Relaxed structures from a DFT study of Hf on Al's site in Al7BN8 (Cm)

They can include metastable forms and reference structures, such as a clean host or a free molecule. Learned potentials proposed many of the starting structures, and made any amorphous part.

A periodic cell (Al104B15HfN120, charge -1), relaxed in r2SCAN:
240
Lattice="9.7746 -9.1373 5.2844 -9.7746 -9.1373 -5.2844 4.8652 -9.1373 -10.5552" pbc="T T T"
Al 0.055 -22.847 -13.137
Al 0.052 -19.781 -13.132
N -1.859 -19.737 -13.08
Al -4.843 -16.732 -13.097
Al 0.015 -16.709 -13.099
Al -0.024 -13.712 -13.149
N -1.868 -17.06 -12.841
Al -2.321 -15.173 -12.392
N 0.809 -21.317 -12.288
N 0.639 -18.263 -12.274
N -4.208 -15.216 -12.289
N 0.829 -15.204 -12.273
B -2.446 -18.32 -12.195
N 2.977 -21.315 -10.678
N 2.972 -15.217 -10.672
N -1.933 -18.329 -10.601
Al -0.033 -18.276 -10.557
Al -4.876 -15.215 -10.576
N -1.766 -15.204 -10.573
Al -0.033 -12.165 -10.564
N -1.928 -12.122 -10.625
N 3.115 -24.351 -10.543
Al 0.112 -21.316 -10.533
N 3.121 -18.264 -10.539
Al 0.103 -15.211 -10.537
N 3.121 -12.17 -10.54
Al 2.485 -19.759 -9.652
Al 2.472 -16.775 -9.656
Al -2.4 -16.706 -9.68
Al -2.402 -13.718 -9.672
Al 2.475 -13.661 -9.653
Al 2.475 -10.683 -9.651
N 5.417 -25.896 -9.627
Al 2.488 -22.864 -9.641
N 5.506 -22.815 -9.629
N 0.605 -19.77 -9.638
N 5.48 -19.81 -9.63
N 0.59 -16.769 -9.645
N -4.285 -16.719 -9.647
N 5.484 -16.717 -9.636
N -4.286 -13.714 -9.645
N 0.597 -13.662 -9.64
N 5.484 -13.722 -9.637
N 0.6 -10.668 -9.64
N 5.49 -10.624 -9.635
Al 4.978 -22.831 -7.85
Al 0.063 -19.806 -7.862
Al 4.939 -19.759 -7.852
Al 9.817 -19.799 -7.851
Al 0.052 -16.731 -7.87
Al 4.936 -16.747 -7.862
Al 9.827 -16.732 -7.854
Al -4.82 -13.686 -7.87
Al 0.053 -13.704 -7.869
Al 4.939 -13.689 -7.861
Al -4.829 -10.66 -7.864
Al 4.942 -10.673 -7.851
Al 0.06 -10.633 -7.864
N 3.039 -22.961 -7.798
N 7.909 -19.835 -7.787
N 3.021 -19.658 -7.807
N 3.019 -16.866 -7.814
N -1.864 -16.613 -7.814
N 7.91 -16.6 -7.796
N -1.862 -13.821 -7.81
N 7.912 -13.84 -7.797
N 3.022 -13.569 -7.811
N -6.744 -10.795 -7.824
N 3.023 -10.776 -7.809
N -1.855 -10.51 -7.791
N 3.021 -7.482 -7.79
N 7.869 -22.487 -7.677
N 0.655 -21.313 -6.994
Al 2.499 -21.313 -6.987
N 5.668 -21.267 -6.994
N 10.405 -21.319 -6.996
B 7.327 -21.242 -6.962
N 0.804 -18.266 -7.025
B 2.438 -18.271 -7.011
N 10.58 -18.263 -7.009
N 5.525 -18.245 -6.989
Al 7.367 -18.231 -6.971
N -4.075 -15.22 -7.024
B -2.443 -15.22 -7.014
N 0.642 -15.218 -7.008
Al 2.482 -15.22 -7.004
N 5.694 -15.218 -7.018
B 7.332 -15.221 -7.005
N 10.417 -15.221 -6.991
B -7.322 -12.186 -7.014
N -4.237 -12.172 -7.002
Al -2.395 -12.17 -6.993
N 0.806 -12.169 -7.025
B 2.439 -12.167 -7.009
N 5.528 -12.187 -6.99
Al 7.372 -12.207 -6.971
N 5.667 -9.16 -6.987
N -4.059 -9.126 -7.035
B -2.436 -9.125 -7.006
N 0.645 -9.127 -6.989
Al 2.487 -9.134 -6.976
N 2.965 -18.27 -5.421
N 12.736 -18.266 -5.398
N -1.919 -15.221 -5.408
N 7.861 -15.22 -5.396
N -6.792 -12.2 -5.415
N 2.964 -12.166 -5.423
N -1.925 -9.122 -5.391
N 2.986 -6.084 -5.403
N 3.121 -21.313 -5.257
Al 5 -21.297 -5.25
Al 0.114 -18.268 -5.269
Al 4.866 -18.254 -5.277
Al 9.886 -18.258 -5.252
Al -0.021 -15.22 -5.293
N 3.122 -15.219 -5.282
Al 5.001 -15.218 -5.263
Al 9.761 -15.22 -5.272
Al -4.893 -12.182 -5.284
N -1.76 -12.174 -5.266
Al 0.115 -12.169 -5.27
Al 4.864 -12.182 -5.277
N -6.577 -9.22 -5.318
Al -4.713 -9.164 -5.279
Al -0.02 -9.123 -5.273
Al 0.11 -6.084 -5.253
N 8.009 -18.245 -5.243
N 8.008 -12.192 -5.242
N 3.118 -9.134 -5.247
Al 4.995 -9.143 -5.237
N 0.604 -19.811 -4.362
Al 2.485 -19.822 -4.38
N 5.479 -19.745 -4.35
Al -2.399 -16.777 -4.374
N 5.493 -16.758 -4.359
Al 7.371 -16.761 -4.356
N 0.6 -16.719 -4.378
Al 2.482 -16.717 -4.401
Al 12.267 -16.707 -4.359
N -4.278 -13.678 -4.364
Al -2.398 -13.666 -4.376
N 0.595 -13.719 -4.382
Al 2.475 -13.718 -4.412
N 5.493 -13.677 -4.36
Al 7.371 -13.678 -4.356
Al -7.266 -10.665 -4.368
N -4.261 -10.698 -4.354
Al -2.386 -10.69 -4.36
N 0.598 -10.626 -4.358
Al 2.481 -10.624 -4.359
N -4.339 -7.598 -4.363
Al -2.433 -7.569 -4.358
N 0.609 -7.628 -4.357
Al 2.491 -7.635 -4.367
N 0.61 -4.537 -4.359
Al 2.493 -4.533 -4.372
Al 7.363 -19.729 -4.344
N 10.384 -16.714 -4.35
N 10.379 -13.724 -4.349
N 5.473 -10.696 -4.341
Al 7.357 -10.72 -4.327
Hf -7.175 -7.531 -4.285
Al 0.067 -16.753 -2.597
Al 4.946 -16.723 -2.581
Al 9.842 -16.749 -2.572
N 3.034 -16.648 -2.585
N 3.026 -13.79 -2.607
Al 0.061 -13.676 -2.601
Al 4.944 -13.709 -2.583
Al 9.838 -13.687 -2.572
Al 0.072 -10.666 -2.574
Al 4.94 -10.647 -2.566
Al 0.063 -7.595 -2.582
Al 4.956 -7.618 -2.585
Al 0.072 -4.573 -2.58
N -1.849 -16.87 -2.531
N 7.925 -16.86 -2.512
N -1.853 -13.569 -2.533
N 7.921 -13.577 -2.511
N -1.843 -10.778 -2.52
N 7.918 -10.793 -2.499
N 3.026 -10.533 -2.51
N 3.038 -7.733 -2.524
N -1.853 -7.48 -2.527
N -1.836 -4.682 -2.519
N 3.036 -4.443 -2.526
N 0.794 -15.212 -1.78
B 2.454 -15.175 -1.81
N 0.662 -18.261 -1.718
Al 2.505 -18.28 -1.743
Al -2.382 -15.219 -1.714
N 5.535 -15.217 -1.705
Al 7.372 -15.218 -1.69
N 10.587 -15.217 -1.724
B 12.223 -15.217 -1.707
B -2.428 -12.177 -1.718
N 0.657 -12.18 -1.717
Al 2.499 -12.196 -1.684
N 5.7 -12.177 -1.728
B 7.335 -12.176 -1.703
Al -2.392 -9.127 -1.707
N 0.818 -9.128 -1.738
B 2.451 -9.136 -1.716
N 5.537 -9.13 -1.716
Al 7.378 -9.128 -1.709
B -2.432 -6.072 -1.713
N 0.659 -6.086 -1.717
Al 2.5 -6.09 -1.707
Al -2.4 -3.041 -1.711
N 0.822 -3.037 -1.74
N 2.981 -15.123 -0.374
N 7.871 -12.174 -0.113
N 2.977 -9.134 -0.122
Al 0.123 -15.185 -0.004
Al 4.852 -15.171 0.028
N 8.004 -15.222 0.039
Al 0.023 -12.183 0.011
N 3.132 -12.197 0.048
Al 5.002 -12.167 0.031
Al 9.766 -12.176 0.005
Al 0.133 -9.13 0.021
Al 4.875 -9.13 0.002
N 8.013 -9.129 0.019
Al 0 -6.084 0.001
N 3.135 -6.092 0.02
Al 5.011 -6.086 0.018
Al 0.131 -3.038 0.017
N 5.515 -13.69 0.929
Al 7.378 -13.72 0.928
Al 2.499 -10.697 0.93
N 5.499 -10.617 0.923
Al 7.377 -10.62 0.914
Al 2.498 -7.582 0.913
N 5.495 -7.631 0.92
Al 2.499 -4.605 0.913
Al 2.572 -13.752 1.008
Al 9.842 -10.64 2.701
N 7.927 -10.526 2.759
B 7.339 -9.128 3.558
Al 9.761 -9.14 5.276

A periodic cell (Al104B15HfN120, charge -3), relaxed in r2SCAN:
240
Lattice="9.7746 -9.1373 5.2844 -9.7746 -9.1373 -5.2844 4.8652 -9.1373 -10.5552" pbc="T T T"
Al -0.029 -13.722 -13.157
Al 0.049 -19.766 -13.131
N -1.865 -19.734 -13.089
Al -4.846 -16.737 -13.116
Al 0.003 -16.7 -13.111
N -1.88 -17.071 -12.864
Al -2.325 -15.178 -12.417
N 0.778 -21.273 -12.27
N 0.634 -18.243 -12.275
N -4.213 -15.218 -12.309
N 0.835 -15.207 -12.28
B -2.444 -18.336 -12.218
N 2.986 -15.22 -10.672
N -1.93 -12.121 -10.652
N 3.113 -24.353 -10.613
N 2.974 -21.267 -10.625
N -1.935 -18.335 -10.629
Al -0.033 -18.268 -10.558
Al -4.879 -15.217 -10.595
N -1.764 -15.206 -10.606
Al -0.033 -12.176 -10.565
Al 0.111 -21.303 -10.527
N 3.122 -18.247 -10.532
Al 0.106 -15.213 -10.544
N 3.122 -12.191 -10.532
Al 2.497 -22.867 -9.689
N -4.292 -16.725 -9.677
Al -2.404 -16.714 -9.717
N -4.293 -13.712 -9.674
Al -2.406 -13.715 -9.708
N 5.417 -25.898 -9.64
N 5.506 -22.816 -9.643
N 0.596 -19.755 -9.627
N 5.49 -19.805 -9.64
Al 2.479 -19.736 -9.634
N 0.597 -16.763 -9.647
Al 2.476 -16.764 -9.646
N 5.502 -16.718 -9.639
N 0.604 -13.672 -9.642
Al 2.479 -13.677 -9.645
N 5.503 -13.725 -9.639
N 0.591 -10.687 -9.629
Al 2.469 -10.709 -9.632
N 5.499 -10.633 -9.644
Al 4.972 -22.832 -7.87
Al 0.058 -19.795 -7.854
Al 4.943 -19.754 -7.864
Al 9.815 -19.816 -7.851
Al 0.046 -16.723 -7.867
Al 4.948 -16.745 -7.864
N -1.866 -16.64 -7.89
N -1.864 -13.797 -7.886
Al -4.822 -13.686 -7.892
Al 0.048 -13.716 -7.866
Al 4.95 -13.696 -7.862
Al -4.825 -10.667 -7.865
Al 4.946 -10.684 -7.862
Al 0.056 -10.647 -7.855
N 3.037 -22.965 -7.819
N 7.905 -19.841 -7.801
N 3.024 -19.645 -7.797
N 3.029 -16.86 -7.809
N 7.931 -16.602 -7.796
N 7.932 -13.84 -7.796
N 3.032 -13.58 -7.806
N -6.741 -10.794 -7.829
N 3.026 -10.794 -7.799
N -1.857 -10.523 -7.784
N 3.019 -7.48 -7.809
N 7.861 -22.486 -7.699
N -4.103 -15.222 -7.08
B -2.442 -15.222 -7.089
N 0.656 -21.312 -7.002
Al 2.499 -21.314 -7.004
N 5.66 -21.267 -7.01
N 10.401 -21.339 -6.995
B 7.326 -21.238 -6.983
N 0.807 -18.262 -7.021
B 2.444 -18.269 -7.003
N 10.551 -18.307 -6.993
N 5.535 -18.246 -6.993
Al 7.382 -18.231 -6.976
N 0.631 -15.22 -6.984
Al 2.468 -15.222 -6.988
N 5.707 -15.22 -7.019
B 7.356 -15.223 -7.012
N 10.455 -15.223 -7.006
B -7.316 -12.186 -7.019
N -4.234 -12.181 -7.009
Al -2.39 -12.204 -6.976
N 0.808 -12.177 -7.021
B 2.444 -12.173 -7
N 5.538 -12.192 -6.993
Al 7.385 -12.212 -6.974
N 5.658 -9.167 -7.002
N -4.053 -9.131 -7.039
B -2.431 -9.142 -7.005
N 0.648 -9.131 -6.996
Al 2.489 -9.137 -6.992
N -1.958 -15.223 -5.64
N 2.979 -18.271 -5.421
N 7.883 -15.221 -5.402
N -6.774 -12.203 -5.422
N 2.978 -12.168 -5.422
N -1.924 -9.136 -5.397
N 2.982 -6.085 -5.418
N 3.116 -21.312 -5.27
Al 4.994 -21.294 -5.266
Al 0.1 -18.259 -5.264
Al 4.876 -18.255 -5.279
N 12.735 -18.318 -5.344
N 3.134 -15.221 -5.276
Al 5.008 -15.22 -5.264
Al 9.795 -15.221 -5.3
Al -4.861 -12.202 -5.277
Al 0.1 -12.181 -5.265
Al 4.874 -12.187 -5.278
N -6.573 -9.218 -5.329
Al -4.705 -9.169 -5.284
Al 4.99 -9.15 -5.253
Al -0.022 -9.133 -5.279
N 3.113 -9.139 -5.259
Al 0.108 -6.085 -5.264
N 8.008 -18.255 -5.241
Al 9.887 -18.275 -5.247
Al -0.095 -15.222 -5.238
N -1.767 -12.227 -5.242
N 8.006 -12.187 -5.237
N 0.605 -19.812 -4.368
Al 2.482 -19.819 -4.385
N 5.481 -19.752 -4.354
N 5.509 -16.76 -4.363
Al 7.387 -16.761 -4.363
N 0.618 -16.736 -4.384
Al 2.478 -16.717 -4.396
N 10.389 -16.72 -4.361
Al 12.277 -16.707 -4.407
N -4.255 -13.688 -4.364
N 0.612 -13.705 -4.388
Al 2.471 -13.721 -4.407
N 5.509 -13.681 -4.363
Al 7.387 -13.683 -4.361
N 10.384 -13.722 -4.36
Al -7.256 -10.67 -4.383
N -4.259 -10.698 -4.353
N 0.599 -10.629 -4.364
Al 2.479 -10.631 -4.364
N -4.329 -7.599 -4.371
Al -2.424 -7.579 -4.363
N 0.606 -7.63 -4.369
Al 2.489 -7.639 -4.381
N 0.606 -4.538 -4.369
Al 2.49 -4.533 -4.385
Al 7.366 -19.739 -4.342
Al -2.327 -16.626 -4.287
Al -2.327 -13.821 -4.288
Al -2.379 -10.726 -4.349
N 5.474 -10.694 -4.344
Al 7.358 -10.713 -4.325
Hf -7.178 -7.531 -4.306
Al 9.851 -16.753 -2.585
Al -0.022 -16.706 -2.623
N 3.054 -16.65 -2.586
Al 4.957 -16.727 -2.586
N 3.046 -13.788 -2.609
Al -4.764 -13.704 -2.583
Al -0.027 -13.726 -2.624
Al 4.953 -13.71 -2.587
Al 9.848 -13.687 -2.584
Al 0.066 -10.672 -2.576
Al 4.942 -10.644 -2.566
Al 0.071 -7.598 -2.587
Al 4.954 -7.621 -2.608
Al 0.079 -4.574 -2.585
N 7.935 -16.863 -2.519
N 7.932 -13.578 -2.516
N 7.916 -10.783 -2.493
N -1.84 -10.7 -2.517
N 3.028 -10.533 -2.517
N 3.038 -7.735 -2.543
N -1.847 -7.464 -2.53
N -1.83 -4.703 -2.522
N 3.035 -4.442 -2.544
N -1.902 -13.35 -2.417
Al -2.304 -15.22 -1.911
Al 2.49 -18.271 -1.755
N 0.834 -15.214 -1.768
B 2.456 -15.174 -1.805
N 0.652 -18.247 -1.734
N 5.551 -15.219 -1.713
Al 7.386 -15.22 -1.7
N 10.588 -15.219 -1.733
B 12.226 -15.219 -1.726
N 0.646 -12.198 -1.733
Al 2.484 -12.206 -1.698
N 5.707 -12.176 -1.733
B 7.34 -12.161 -1.702
B -2.429 -12.119 -1.691
Al -2.394 -9.095 -1.704
N 0.827 -9.127 -1.741
B 2.457 -9.138 -1.723
N 5.539 -9.125 -1.724
Al 7.383 -9.098 -1.692
B -2.419 -6.075 -1.727
N 0.67 -6.087 -1.722
Al 2.516 -6.091 -1.712
Al -2.4 -3.076 -1.707
N 0.831 -3.041 -1.742
N 3.005 -15.116 -0.37
N 7.871 -12.165 -0.118
N 2.995 -9.13 -0.133
Al 0.111 -15.186 -0.028
Al 4.867 -15.173 0.019
N 8.004 -15.224 0.035
Al 0.014 -12.179 -0.004
N 3.135 -12.193 0.034
Al 5.007 -12.163 0.024
Al 9.764 -12.169 -0.001
Al 0.136 -9.127 0.016
Al 4.906 -9.114 0.007
N 8.007 -9.079 0.043
Al 0.015 -6.085 -0.001
N 3.158 -6.093 0.008
Al 5.058 -6.089 0.003
Al 0.135 -3.045 0.013
N 5.52 -13.69 0.924
Al 7.383 -13.715 0.924
Al 2.508 -10.689 0.911
N 5.502 -10.62 0.924
Al 7.385 -10.588 0.925
Al 2.526 -7.579 0.91
N 5.519 -7.626 0.92
Al 2.528 -4.61 0.911
Al 2.567 -13.742 0.986
Al 9.837 -10.638 2.699
Al 5.007 -7.602 2.699
N 7.931 -10.607 2.762
N 7.877 -7.956 2.87
B 7.338 -9.189 3.585
Al 9.755 -9.148 5.261

A periodic cell (Al104B15HfN120, charge -2, atomic moments summing to 0.5 μB), relaxed in r2SCAN:
240
Lattice="9.7746 -9.1373 5.2844 -9.7746 -9.1373 -5.2844 4.8652 -9.1373 -10.5552" pbc="T T T"
Al -0.06 -13.771 -13.165
Al 0.054 -22.858 -13.129
N -1.865 -19.753 -13.07
Al 0.044 -19.779 -13.128
Al -4.82 -16.73 -13.107
Al 0.002 -16.68 -13.102
N -1.856 -17.087 -12.816
Al -2.355 -15.18 -12.436
N 0.8 -21.323 -12.286
N 0.637 -18.262 -12.274
N -4.243 -15.217 -12.251
N 0.862 -15.215 -12.254
B -2.449 -18.332 -12.191
N 2.96 -21.317 -10.679
N 2.984 -15.232 -10.656
N -1.939 -18.347 -10.585
Al -0.04 -18.281 -10.561
Al -4.892 -15.227 -10.554
N -1.775 -15.215 -10.588
Al -0.038 -12.186 -10.567
N -1.935 -12.133 -10.614
Al 4.865 -9.15 -10.552
N 3.118 -24.363 -10.54
Al 0.112 -21.326 -10.528
Al 4.869 -21.32 -10.543
N 3.118 -18.272 -10.534
Al 0.093 -15.223 -10.541
Al 4.87 -15.235 -10.545
N 3.115 -12.191 -10.537
Al 2.475 -19.764 -9.65
Al -2.404 -16.712 -9.686
Al -2.408 -13.735 -9.675
Al 2.474 -10.699 -9.652
N 5.408 -25.927 -9.622
Al 2.497 -22.877 -9.637
N 5.453 -22.799 -9.623
N 0.596 -19.777 -9.633
N 5.472 -19.815 -9.623
N 0.586 -16.778 -9.639
Al 2.467 -16.784 -9.65
N -4.289 -16.733 -9.633
N 5.485 -16.731 -9.626
N -4.292 -13.724 -9.63
N 0.593 -13.68 -9.633
Al 2.471 -13.678 -9.647
N 5.484 -13.737 -9.627
N 0.597 -10.688 -9.637
N 5.48 -10.65 -9.627
Al 0.059 -19.818 -7.857
Al 4.934 -16.759 -7.852
Al 0.047 -16.742 -7.865
Al -4.823 -13.698 -7.858
Al 0.049 -13.718 -7.863
Al 4.938 -13.701 -7.851
Al -4.835 -10.672 -7.853
Al 0.062 -10.648 -7.861
N 3.027 -22.972 -7.788
Al 4.967 -22.844 -7.838
Al 4.932 -19.769 -7.844
N 7.902 -19.84 -7.78
Al 9.81 -19.826 -7.844
N 3.013 -19.668 -7.803
N 3.017 -16.878 -7.807
Al 9.826 -16.748 -7.845
N -1.868 -16.625 -7.81
N 7.909 -16.612 -7.786
N 7.91 -13.855 -7.787
N -1.866 -13.836 -7.806
N 3.021 -13.583 -7.804
N -6.748 -10.813 -7.823
N 3.02 -10.79 -7.804
Al 4.943 -10.684 -7.844
N -1.854 -10.527 -7.784
N 3.023 -7.494 -7.778
N 7.849 -22.476 -7.666
N 10.392 -21.352 -7
N 0.654 -21.324 -6.99
Al 2.496 -21.326 -6.98
N 5.651 -21.27 -6.98
B 7.312 -21.252 -6.957
N 0.798 -18.277 -7.018
B 2.435 -18.284 -7.007
N 5.52 -18.255 -6.978
N 10.575 -18.282 -7.005
Al 7.364 -18.242 -6.961
N -4.077 -15.234 -7.014
B -2.445 -15.234 -7.008
N 0.638 -15.231 -6.999
Al 2.478 -15.232 -6.996
N 5.692 -15.231 -7.007
B 7.333 -15.234 -6.995
N 10.418 -15.235 -6.985
B -7.323 -12.198 -7.004
N -4.239 -12.185 -6.991
Al -2.398 -12.185 -6.988
N 0.804 -12.184 -7.018
B 2.439 -12.177 -7.006
N 5.525 -12.201 -6.979
Al 7.369 -12.219 -6.963
N 5.661 -9.174 -6.975
N -4.057 -9.142 -7.027
B -2.435 -9.141 -6.996
N 0.65 -9.143 -6.986
Al 2.493 -9.143 -6.969
N 2.961 -18.282 -5.416
N 12.736 -18.285 -5.394
N -1.921 -15.235 -5.4
N 7.864 -15.233 -5.385
N -6.796 -12.219 -5.405
N 2.962 -12.179 -5.418
N -1.914 -9.141 -5.389
N 2.972 -6.098 -5.386
Al 0.11 -18.281 -5.26
Al 4.862 -18.265 -5.264
Al -0.024 -15.233 -5.282
N 3.12 -15.233 -5.276
Al 9.768 -15.234 -5.264
Al -4.899 -12.195 -5.273
N -1.761 -12.188 -5.26
Al 0.113 -12.183 -5.262
Al 4.863 -12.197 -5.265
N -6.592 -9.259 -5.329
Al -4.736 -9.185 -5.276
Al -0.015 -9.139 -5.27
N 3.115 -21.326 -5.249
Al 4.994 -21.308 -5.238
N 8.008 -18.258 -5.234
Al 9.888 -18.275 -5.246
Al 4.999 -15.231 -5.25
N 8.006 -12.207 -5.233
Al 4.995 -9.154 -5.23
N 3.116 -9.15 -5.236
N -1.762 -6.103 -5.237
Al 0.115 -6.1 -5.247
N 0.601 -19.824 -4.357
Al 2.481 -19.835 -4.37
Al -2.4 -16.791 -4.364
N 0.596 -16.731 -4.369
Al 2.48 -16.73 -4.39
Al 12.282 -16.719 -4.353
N -4.28 -13.693 -4.356
Al -2.399 -13.678 -4.367
N 0.593 -13.732 -4.373
Al 2.474 -13.73 -4.405
Al -7.277 -10.666 -4.366
Al -2.39 -10.7 -4.357
N 0.601 -10.642 -4.352
Al 2.491 -7.651 -4.356
N -4.324 -7.633 -4.369
Al -2.433 -7.591 -4.355
N 0.611 -7.645 -4.351
N 0.608 -4.55 -4.352
Al 2.49 -4.547 -4.362
N 5.476 -19.756 -4.339
Al 7.361 -19.742 -4.335
N 5.492 -16.77 -4.346
Al 7.371 -16.775 -4.345
N 10.389 -16.731 -4.345
N 5.493 -13.69 -4.348
Al 7.371 -13.693 -4.345
N 10.382 -13.735 -4.344
N -4.261 -10.714 -4.348
N 5.469 -10.71 -4.33
Al 7.354 -10.735 -4.317
Al 2.483 -10.64 -4.348
Hf -7.096 -7.492 -4.248
Al 0.068 -16.762 -2.582
Al 9.846 -16.765 -2.568
N 3.033 -16.662 -2.581
Al 4.946 -16.733 -2.562
N 3.027 -13.796 -2.609
Al 0.061 -13.694 -2.586
Al 4.943 -13.727 -2.566
Al 9.842 -13.701 -2.566
Al 0.069 -10.678 -2.569
Al 4.938 -10.664 -2.554
Al 0.065 -7.61 -2.575
Al 4.955 -7.633 -2.575
Al 0.076 -4.588 -2.57
N -1.854 -16.889 -2.522
N 7.929 -16.875 -2.505
N -1.856 -13.579 -2.526
N 7.924 -13.591 -2.503
N -1.846 -10.786 -2.517
N 7.915 -10.806 -2.49
N 3.023 -10.55 -2.497
N 3.038 -7.749 -2.513
N -1.844 -7.495 -2.521
N -1.823 -4.696 -2.51
N 3.034 -4.46 -2.517
N 0.795 -15.223 -1.764
B 2.464 -15.184 -1.794
N 0.652 -18.28 -1.72
Al 2.495 -18.294 -1.729
Al -2.379 -15.232 -1.705
N 5.545 -15.229 -1.692
Al 7.376 -15.233 -1.679
N 10.585 -15.232 -1.718
B 12.224 -15.233 -1.704
B -2.436 -12.182 -1.713
N 0.652 -12.189 -1.712
Al 2.496 -12.217 -1.666
N 5.699 -12.191 -1.716
B 7.335 -12.19 -1.691
B 2.45 -9.154 -1.705
Al -2.398 -9.133 -1.704
N 0.818 -9.142 -1.73
N 5.535 -9.145 -1.705
Al 7.376 -9.141 -1.703
B -2.422 -6.083 -1.701
N 0.663 -6.102 -1.708
Al 2.502 -6.106 -1.697
Al -2.413 -3.065 -1.707
N 0.822 -3.053 -1.733
N 3.017 -15.117 -0.388
N 7.879 -12.186 -0.108
N 2.973 -9.153 -0.112
Al 0.144 -15.214 0.034
Al 4.989 -12.189 0.044
Al 9.768 -12.189 0.01
Al 0.129 -9.14 0.028
Al 4.87 -9.147 0.012
N 8.009 -9.142 0.026
N 3.135 -6.109 0.031
Al 5.01 -6.102 0.028
Al 0.125 -3.055 0.023
Al 4.857 -15.175 0.064
N 3.119 -12.228 0.069
N 5.545 -13.69 0.934
Al 7.39 -13.735 0.936
Al 2.492 -10.723 0.939
N 5.493 -10.634 0.929
Al 7.37 -10.638 0.919
Al 2.498 -7.6 0.923
N 5.493 -7.647 0.929
Al 2.498 -4.618 0.922
Al 2.52 -13.809 1.04
Al 9.835 -10.658 2.708
N 7.92 -10.548 2.761
B 7.339 -9.144 3.567
